Relaxed structures from a DFT study of ZnCl2 adsorbed on hydroxylated β-Ga2O3(010), with 5.8 terminal OH and 5.8 bridging OH per nm²

They can include metastable forms and reference structures, such as a clean host or a free molecule. Learned potentials proposed many of the starting structures, and made any amorphous part.

A slab (Cl2Ga48H32O88Zn), relaxed in r2SCAN+rVV10 with the first 64 atoms held:
171
Lattice="11.595 0 0 -2.9132 11.8541 0 0 0 33" pbc="T T F"
H 0.086 2.013 5
H 5.877 2.017 5.003
H 3.481 5.823 5.08
H 9.279 5.826 5.08
H 0.776 6.104 5.14
H 6.575 6.106 5.142
H 3.143 9.469 5.338
H 8.938 9.467 5.337
O 2.661 6.245 5.365
O 8.458 6.245 5.366
O -0.102 5.953 5.536
O 5.697 5.956 5.538
O 2.764 10.25 5.752
O 8.56 10.249 5.751
O -0.211 1.915 5.909
O 5.583 1.913 5.912
H -0.789 7.461 6.334
H 5.008 7.463 6.335
H 4.661 0.448 6.402
H 10.461 0.448 6.402
H -1.98 11.414 6.382
H 3.818 11.414 6.382
H 4.384 3.201 6.571
H 10.173 3.206 6.567
Ga 0.117 4.928 7.009
Ga 5.914 4.929 7.009
Ga 2.827 6.977 6.999
Ga 8.624 6.977 7
O 1.466 0.061 7.066
O 7.263 0.061 7.067
O -1.32 7.886 7.054
O 4.476 7.888 7.054
O 1.3 11.826 7.138
O 7.098 11.827 7.137
O 1.547 3.789 7.156
O 7.344 3.789 7.156
O 4.306 3.982 7.152
O 10.102 3.982 7.155
O 1.374 8.075 7.207
O 7.172 8.075 7.207
Ga 1.709 9.922 7.244
Ga 7.506 9.922 7.244
Ga 1.116 1.959 7.26
Ga 6.912 1.959 7.261
Ga 2.921 4.041 8.534
Ga 8.717 4.042 8.535
Ga 4.236 1.048 8.644
Ga 10.034 1.049 8.644
O 2.686 2.036 8.598
O 8.483 2.036 8.598
O 0.06 5.902 8.586
O 5.857 5.903 8.587
O 2.857 5.961 8.554
O 8.654 5.961 8.554
Ga -0.029 7.827 8.558
Ga 5.768 7.827 8.558
O 0.17 9.835 8.603
O 5.967 9.835 8.604
Ga -1.381 10.825 8.586
Ga 4.416 10.825 8.587
O 2.834 9.941 8.747
O 8.632 9.941 8.747
O 0.025 1.931 8.768
O 5.823 1.93 8.769
O 4.514 7.878 10.044
O 1.542 3.849 10.131
O 7.332 3.854 10.132
O 4.141 3.984 10.071
O 9.939 3.981 10.056
Ga -0.036 4.83 10.061
Ga 5.752 4.843 10.077
Ga 2.903 7.008 10.062
Ga 8.699 7.008 10.063
O -1.289 7.882 10.051
O 1.331 8.009 10.135
O 7.13 8.013 10.136
O 4.275 0.044 10.184
O 10.076 0.05 10.191
Ga 1.329 1.878 10.22
Ga 7.124 1.871 10.222
Ga 1.548 9.989 10.21
Ga 7.35 9.995 10.214
O -1.406 11.817 10.155
O 4.397 11.816 10.157
O 2.776 2.059 11.647
Ga 2.981 4.048 11.611
Ga 8.751 4.054 11.56
O 0.034 5.887 11.567
O 5.84 5.891 11.592
O 2.808 5.97 11.576
O 8.61 5.974 11.582
Ga -0.113 7.804 11.57
Ga 5.696 7.814 11.563
O 0.093 9.786 11.639
O 5.9 9.803 11.647
Ga 4.35 1.068 11.723
Ga 10.145 1.075 11.73
O 0.162 1.946 11.742
O 5.958 1.939 11.739
O 8.566 2.07 11.656
O 2.719 9.926 11.733
O 8.517 9.916 11.743
Ga -1.471 10.803 11.703
Ga 4.326 10.808 11.708
O 10.017 4.057 13.035
O 4.414 7.848 13.015
O 4.202 4.079 13.112
Ga 0.054 4.822 13.057
Ga 5.818 4.88 13.118
Ga 2.83 6.977 13.096
Ga 8.614 6.98 13.118
O -1.365 7.792 13.09
O 4.284 0.028 13.231
Ga 1.434 1.883 13.239
O 1.627 3.902 13.156
O 7.379 3.894 13.186
O 1.276 7.966 13.152
O 7.051 7.952 13.166
Ga 1.462 9.977 13.222
Ga 7.252 9.971 13.232
O -1.438 11.817 13.245
O 10.087 0.043 13.253
Ga 7.191 1.886 13.262
O 4.365 11.824 13.253
Ga 8.93 3.983 14.53
Ga -0.181 7.864 14.532
Ga 5.493 7.883 14.539
O 0.029 2.042 14.609
O 2.808 2.115 14.583
O 8.593 2.138 14.606
O 0.146 5.89 14.58
O 0.043 9.72 14.552
O 5.851 9.715 14.586
O 5.823 1.959 14.657
Ga 3.081 3.989 14.701
O 8.58 5.918 14.658
O 2.792 5.986 14.679
O 5.96 5.966 14.665
O 2.753 9.902 14.735
O 8.559 9.855 14.723
Ga 4.224 1 14.814
Ga 10.05 1.043 14.821
Ga -1.409 10.807 14.804
Ga 4.399 10.821 14.816
H 1.086 5.827 14.878
H 7.661 6 14.995
H 5.707 2.773 15.191
H 5.432 5.45 15.35
H 0.39 2.455 15.415
H 3.32 6.502 15.37
H 8.033 10.223 15.468
H 2.216 10.323 15.455
O 4.612 4.099 15.834
O 4.421 7.53 16.006
O 9.854 4.12 16.148
O 10.291 0.029 16.289
O -0.521 7.468 16.311
O 1.539 11.8 16.261
O -1.233 11.558 16.421
O 4.599 11.56 16.436
H 4.087 8.294 16.485
Cl 1.506 4.069 16.615
H 0.674 11.671 16.689
H 6.511 11.728 16.704
H 0.839 0.016 16.778
H 6.696 0.115 16.75
H 4.37 4.109 16.767
H 9.566 3.547 16.867
Zn -0.524 5.529 16.884
H -0.632 8.157 16.974
Cl -0.922 5.592 19.009

A slab (Cl2Ga48H32O88Zn), relaxed in r2SCAN+rVV10 with the first 64 atoms held:
171
Lattice="11.595 0 0 -2.9132 11.8541 0 0 0 33" pbc="T T F"
H 0.086 2.013 5
H 5.877 2.017 5.003
H 3.481 5.823 5.08
H 9.279 5.826 5.08
H 0.776 6.104 5.14
H 6.575 6.106 5.142
H 3.143 9.469 5.338
H 8.938 9.467 5.337
O 2.661 6.245 5.365
O 8.458 6.245 5.366
O -0.102 5.953 5.536
O 5.697 5.956 5.538
O 2.764 10.25 5.752
O 8.56 10.249 5.751
O -0.211 1.915 5.909
O 5.583 1.913 5.912
H -0.789 7.461 6.334
H 5.008 7.463 6.335
H 4.661 0.448 6.402
H 10.461 0.448 6.402
H -1.98 11.414 6.382
H 3.818 11.414 6.382
H 4.384 3.201 6.571
H 10.173 3.206 6.567
Ga 0.117 4.928 7.009
Ga 5.914 4.929 7.009
Ga 2.827 6.977 6.999
Ga 8.624 6.977 7
O 1.466 0.061 7.066
O 7.263 0.061 7.067
O -1.32 7.886 7.054
O 4.476 7.888 7.054
O 1.3 11.826 7.138
O 7.098 11.827 7.137
O 1.547 3.789 7.156
O 7.344 3.789 7.156
O 4.306 3.982 7.152
O 10.102 3.982 7.155
O 1.374 8.075 7.207
O 7.172 8.075 7.207
Ga 1.709 9.922 7.244
Ga 7.506 9.922 7.244
Ga 1.116 1.959 7.26
Ga 6.912 1.959 7.261
Ga 2.921 4.041 8.534
Ga 8.717 4.042 8.535
Ga 4.236 1.048 8.644
Ga 10.034 1.049 8.644
O 2.686 2.036 8.598
O 8.483 2.036 8.598
O 0.06 5.902 8.586
O 5.857 5.903 8.587
O 2.857 5.961 8.554
O 8.654 5.961 8.554
Ga -0.029 7.827 8.558
Ga 5.768 7.827 8.558
O 0.17 9.835 8.603
O 5.967 9.835 8.604
Ga -1.381 10.825 8.586
Ga 4.416 10.825 8.587
O 2.834 9.941 8.747
O 8.632 9.941 8.747
O 0.025 1.931 8.768
O 5.823 1.93 8.769
O -1.291 7.876 10.043
O 4.511 7.883 10.04
O 1.542 3.85 10.133
O 7.334 3.852 10.136
O 4.141 3.983 10.068
O 9.942 3.983 10.059
Ga -0.034 4.836 10.071
Ga 5.753 4.843 10.079
Ga 2.905 7.008 10.059
Ga 8.695 7.005 10.064
O 1.331 8.008 10.133
O 7.129 8.013 10.134
O 4.277 0.047 10.186
O 10.072 0.052 10.19
Ga 1.33 1.876 10.218
Ga 7.121 1.874 10.225
Ga 1.549 9.992 10.21
Ga 7.346 9.996 10.211
O -1.404 11.816 10.154
O 4.394 11.82 10.156
O 2.774 2.057 11.645
Ga 2.981 4.048 11.607
Ga 8.764 4.05 11.567
O 0.033 5.884 11.587
O 5.833 5.894 11.589
O 2.808 5.972 11.575
O 8.602 5.967 11.583
Ga -0.111 7.805 11.555
Ga 5.688 7.819 11.562
O 0.094 9.788 11.639
O 5.896 9.813 11.641
Ga 4.351 1.067 11.728
Ga 10.144 1.073 11.731
O 0.164 1.937 11.742
O 5.962 1.938 11.748
O 8.567 2.072 11.667
O 2.718 9.927 11.732
O 8.51 9.925 11.739
Ga -1.473 10.799 11.7
Ga 4.322 10.813 11.71
O -1.39 7.816 13.033
O 4.401 7.879 13.007
O 10.031 4.04 13.053
O 4.208 4.061 13.096
Ga 0.053 4.834 13.092
Ga 5.817 4.892 13.124
Ga 2.832 6.99 13.088
Ga 8.586 6.99 13.103
O 1.264 7.965 13.147
O 7.037 7.964 13.14
O 4.284 0.016 13.232
Ga 1.433 1.875 13.232
O 1.625 3.905 13.164
O 7.39 3.914 13.201
Ga 1.462 9.966 13.224
Ga 7.242 9.971 13.225
O -1.434 11.805 13.246
O 10.081 0.044 13.256
Ga 7.195 1.889 13.272
O 4.368 11.825 13.26
Ga 8.903 4.005 14.537
Ga -0.257 7.873 14.498
Ga 5.489 7.868 14.539
O 0.034 2.032 14.611
O 2.811 2.099 14.565
O 8.596 2.153 14.625
O 0.221 5.928 14.632
O 8.651 5.93 14.627
O 5.902 5.99 14.622
O 0.044 9.7 14.585
O 5.854 9.703 14.595
O 5.828 1.956 14.662
Ga 3.094 3.973 14.68
O 2.792 5.984 14.673
O 2.749 9.9 14.738
O 8.556 9.851 14.716
Ga 4.231 0.993 14.811
Ga 10.047 1.046 14.819
H 1.207 5.912 14.82
Ga -1.411 10.805 14.809
Ga 4.402 10.809 14.817
H 5.693 2.775 15.188
H 5.438 5.486 15.341
H 0.431 2.4 15.422
H 9.081 6.397 15.372
H 3.329 6.516 15.361
H 8.026 10.204 15.463
H 2.214 10.328 15.457
O 4.605 4.06 15.827
O 4.374 7.535 15.99
O -1.154 7.392 16.077
O 9.802 4.186 16.186
O 10.285 0.049 16.3
O 1.536 11.793 16.26
O -1.25 11.563 16.422
O 4.602 11.555 16.435
H 4.019 8.297 16.456
Cl 1.517 3.982 16.599
H 6.702 0.119 16.745
H 0.673 11.665 16.691
H 6.5 11.738 16.702
H 0.813 0.007 16.773
H 9.636 3.496 16.836
H 4.358 4.055 16.758
Zn -0.409 5.493 16.782
H -1.236 8.014 16.809
Cl -0.377 6.103 18.854

A slab (Cl2Ga48H32O88Zn), relaxed in r2SCAN+rVV10 with the first 64 atoms held:
171
Lattice="11.595 0 0 -2.9132 11.8541 0 0 0 33" pbc="T T F"
H 0.086 2.013 5
H 5.877 2.017 5.003
H 3.481 5.823 5.08
H 9.279 5.826 5.08
H 0.776 6.104 5.14
H 6.575 6.106 5.142
H 3.143 9.469 5.338
H 8.938 9.467 5.337
O 2.661 6.245 5.365
O 8.458 6.245 5.366
O -0.102 5.953 5.536
O 5.697 5.956 5.538
O 2.764 10.25 5.752
O 8.56 10.249 5.751
O -0.211 1.915 5.909
O 5.583 1.913 5.912
H -0.789 7.461 6.334
H 5.008 7.463 6.335
H 4.661 0.448 6.402
H 10.461 0.448 6.402
H -1.98 11.414 6.382
H 3.818 11.414 6.382
H 4.384 3.201 6.571
H 10.173 3.206 6.567
Ga 0.117 4.928 7.009
Ga 5.914 4.929 7.009
Ga 2.827 6.977 6.999
Ga 8.624 6.977 7
O 1.466 0.061 7.066
O 7.263 0.061 7.067
O -1.32 7.886 7.054
O 4.476 7.888 7.054
O 1.3 11.826 7.138
O 7.098 11.827 7.137
O 1.547 3.789 7.156
O 7.344 3.789 7.156
O 4.306 3.982 7.152
O 10.102 3.982 7.155
O 1.374 8.075 7.207
O 7.172 8.075 7.207
Ga 1.709 9.922 7.244
Ga 7.506 9.922 7.244
Ga 1.116 1.959 7.26
Ga 6.912 1.959 7.261
Ga 2.921 4.041 8.534
Ga 8.717 4.042 8.535
Ga 4.236 1.048 8.644
Ga 10.034 1.049 8.644
O 2.686 2.036 8.598
O 8.483 2.036 8.598
O 0.06 5.902 8.586
O 5.857 5.903 8.587
O 2.857 5.961 8.554
O 8.654 5.961 8.554
Ga -0.029 7.827 8.558
Ga 5.768 7.827 8.558
O 0.17 9.835 8.603
O 5.967 9.835 8.604
Ga -1.381 10.825 8.586
Ga 4.416 10.825 8.587
O 2.834 9.941 8.747
O 8.632 9.941 8.747
O 0.025 1.931 8.768
O 5.823 1.93 8.769
O -1.282 7.879 10.045
O 7.338 3.849 10.13
O 1.538 3.857 10.131
O 4.14 3.988 10.054
O 9.942 3.98 10.063
Ga -0.044 4.842 10.076
Ga 5.761 4.833 10.06
Ga 2.902 6.992 10.082
Ga 8.702 7.012 10.06
O 4.507 7.876 10.057
O 1.337 8.008 10.138
O 7.127 8.009 10.136
O 4.281 0.048 10.192
O 10.07 0.046 10.184
Ga 1.331 1.868 10.217
Ga 7.123 1.875 10.221
Ga 1.558 9.992 10.217
Ga 7.343 9.989 10.207
O -1.4 11.813 10.154
O 4.393 11.817 10.156
O 2.764 2.058 11.643
O 8.57 2.063 11.65
Ga 2.952 4.049 11.559
Ga 8.781 4.047 11.594
O 0.053 5.891 11.587
O 5.831 5.887 11.569
O 2.83 5.979 11.623
O 8.609 5.966 11.571
Ga -0.093 7.81 11.564
Ga 5.68 7.808 11.575
O 0.109 9.797 11.648
O 5.892 9.79 11.637
Ga 4.345 1.069 11.737
Ga 10.146 1.076 11.718
O 0.161 1.94 11.73
O 5.957 1.945 11.742
O 2.724 9.914 11.748
O 8.513 9.935 11.729
Ga -1.466 10.798 11.701
Ga 4.327 10.806 11.705
O 4.229 3.992 13.014
Ga 5.837 4.801 13.041
O -1.377 7.849 13.01
O 10.027 4.067 13.079
Ga 0.047 4.896 13.126
Ga 8.644 6.968 13.094
O 4.457 7.806 13.123
O 7.097 7.969 13.144
O 10.075 0.056 13.238
Ga 1.383 1.869 13.247
Ga 7.22 1.888 13.245
O 1.598 3.895 13.181
O 7.428 3.903 13.155
Ga 2.832 6.987 13.168
O 1.268 7.949 13.173
Ga 1.455 9.963 13.238
Ga 7.266 10.006 13.213
O -1.441 11.808 13.246
O 4.357 11.828 13.242
O 4.291 0.036 13.26
Ga 3.132 3.934 14.511
Ga -0.299 7.858 14.548
Ga 5.71 7.887 14.521
O 5.845 9.754 14.527
O 0.008 1.972 14.643
O 5.824 2.027 14.616
O 2.762 2.094 14.582
O 8.575 2.143 14.618
Ga 8.922 3.997 14.636
O 5.93 5.856 14.568
O 0.136 5.972 14.647
O 0.052 9.695 14.593
O 2.93 5.866 14.659
O 8.566 5.95 14.668
O 2.766 9.848 14.731
O 8.544 9.912 14.732
Ga 4.24 1.04 14.835
Ga 10.002 1.022 14.825
Ga -1.393 10.811 14.813
Ga 4.384 10.815 14.798
H 6.879 5.802 14.851
H -0.064 2.764 15.21
H 6.135 2.469 15.425
H -0.356 5.479 15.356
H 9.094 6.479 15.364
H 2.239 10.223 15.473
H 8.008 10.329 15.452
H 2.811 6.202 15.574
O 10.346 4.082 15.865
O -1.442 7.514 15.974
O 4.159 3.881 16.079
O 4.489 0.001 16.286
O 5.841 7.521 16.329
O 7.326 11.823 16.27
H -1.815 8.278 16.422
O -1.209 11.556 16.434
O 4.56 11.568 16.415
H 0.884 0.111 16.735
Zn 5.243 5.546 16.669
H 0.712 11.699 16.704
H 6.459 11.686 16.692
H 6.626 0.011 16.773
H 10.05 4.127 16.78
H 3.622 3.672 16.852
Cl 7.172 4.234 16.853
H 5.516 8.195 16.936
Cl 3.396 6.306 17.74

A slab (Ga48H32O88), relaxed in r2SCAN+rVV10 with the first 64 atoms held:
168
Lattice="11.595 0 0 -2.9132 11.8541 0 0 0 29" pbc="T T F"
H 0.086 2.013 5
H 5.877 2.017 5.003
H 3.481 5.823 5.08
H 9.279 5.826 5.08
H 0.776 6.104 5.14
H 6.575 6.106 5.142
H 3.143 9.469 5.338
H 8.938 9.467 5.337
O 2.661 6.245 5.365
O 8.458 6.245 5.366
O -0.102 5.953 5.536
O 5.697 5.956 5.538
O 2.764 10.25 5.752
O 8.56 10.249 5.751
O -0.211 1.915 5.909
O 5.583 1.913 5.912
H -0.789 7.461 6.334
H 5.008 7.463 6.335
H 4.661 0.448 6.402
H 10.461 0.448 6.402
H -1.98 11.414 6.382
H 3.818 11.414 6.382
H 4.384 3.201 6.571
H 10.173 3.206 6.567
Ga 0.117 4.928 7.009
Ga 5.914 4.929 7.009
Ga 2.827 6.977 6.999
Ga 8.624 6.977 7
O 1.466 0.061 7.066
O 7.263 0.061 7.067
O -1.32 7.886 7.054
O 4.476 7.888 7.054
O 1.3 11.826 7.138
O 7.098 11.827 7.137
O 1.547 3.789 7.156
O 7.344 3.789 7.156
O 4.306 3.982 7.152
O 10.102 3.982 7.155
O 1.374 8.075 7.207
O 7.172 8.075 7.207
Ga 1.709 9.922 7.244
Ga 7.506 9.922 7.244
Ga 1.116 1.959 7.26
Ga 6.912 1.959 7.261
Ga 2.921 4.041 8.534
Ga 8.717 4.042 8.535
Ga 4.236 1.048 8.644
Ga 10.034 1.049 8.644
O 2.686 2.036 8.598
O 8.483 2.036 8.598
O 0.06 5.902 8.586
O 5.857 5.903 8.587
O 2.857 5.961 8.554
O 8.654 5.961 8.554
Ga -0.029 7.827 8.558
Ga 5.768 7.827 8.558
O 0.17 9.835 8.603
O 5.967 9.835 8.604
Ga -1.381 10.825 8.586
Ga 4.416 10.825 8.587
O 2.834 9.941 8.747
O 8.632 9.941 8.747
O 0.025 1.931 8.768
O 5.823 1.93 8.769
O 4.149 3.977 10.048
O 9.945 3.985 10.049
O 4.508 7.879 10.043
O 1.539 3.851 10.129
O 7.34 3.851 10.127
Ga -0.038 4.844 10.071
Ga 5.76 4.833 10.062
Ga 2.897 7.007 10.07
Ga 8.701 7.001 10.076
O -1.287 7.878 10.056
O 1.33 8.013 10.142
O 7.131 8.012 10.141
O 4.273 0.045 10.185
O 10.077 0.045 10.189
Ga 1.326 1.87 10.219
Ga 7.133 1.866 10.216
Ga 1.546 9.988 10.211
Ga 7.353 9.99 10.214
O -1.405 11.815 10.157
O 4.4 11.81 10.158
O 8.575 2.056 11.646
Ga 2.973 4.046 11.557
Ga 8.771 4.047 11.56
O 0.051 5.904 11.574
O 5.855 5.897 11.564
O 2.817 5.962 11.588
O 8.626 5.972 11.603
Ga -0.125 7.819 11.596
Ga 5.682 7.811 11.561
O 0.092 9.797 11.638
Ga 4.352 1.074 11.72
Ga 10.151 1.066 11.733
O 0.167 1.936 11.74
O 5.968 1.928 11.729
O 2.773 2.066 11.655
O 5.895 9.789 11.655
O 2.712 9.934 11.742
O 8.513 9.926 11.748
Ga -1.474 10.814 11.714
Ga 4.325 10.806 11.71
O 4.28 4.02 13.004
O 10.073 4.016 12.996
O 4.402 7.811 13.023
O 7.417 3.88 13.146
Ga 0.073 4.888 13.09
Ga 5.877 4.871 13.067
Ga 2.8 6.954 13.133
O -1.376 7.836 13.102
O 4.276 0.052 13.241
Ga 7.203 1.887 13.244
O 1.636 3.913 13.165
Ga 8.639 6.966 13.156
O 1.259 7.946 13.176
O 7.056 7.927 13.192
Ga 1.449 9.979 13.221
Ga 7.249 9.96 13.235
O 10.068 0.033 13.254
Ga 1.406 1.899 13.254
O -1.447 11.839 13.256
O 4.362 11.824 13.256
Ga 3.196 3.996 14.515
Ga 9.026 3.96 14.519
Ga 5.506 7.865 14.526
O 0.057 9.754 14.521
O 0.006 1.986 14.628
O 5.811 1.968 14.63
O 8.575 2.144 14.617
O 2.775 2.171 14.639
O 0.043 5.929 14.601
O 5.953 5.911 14.645
Ga -0.21 7.865 14.609
O 5.837 9.705 14.579
O 8.551 5.848 14.682
O 2.845 5.891 14.678
O 2.751 9.891 14.733
O 8.547 9.871 14.72
Ga 4.202 1.023 14.817
Ga 10.009 1.014 14.83
Ga -1.409 10.797 14.799
Ga 4.391 10.813 14.811
H 7.603 5.901 14.943
H 5.788 2.727 15.238
H 0.027 2.694 15.292
H 5.422 5.416 15.332
H -0.411 5.452 15.332
H 3.374 6.392 15.363
H 8.023 10.238 15.468
H 2.21 10.29 15.455
O 10.284 4.014 15.905
O 4.532 4.077 15.863
O 4.479 7.495 16.02
O 4.435 0.005 16.287
O -0.711 7.726 16.34
O 7.334 11.843 16.292
O -1.243 11.528 16.433
O 4.558 11.546 16.442
H 4.106 8.269 16.452
H 6.641 0.087 16.735
H 9.962 4.342 16.75
H 0.648 11.699 16.685
H 6.466 11.697 16.707
H 0.829 0.023 16.753
H 4.231 4.11 16.775
H -0.726 8.582 16.779
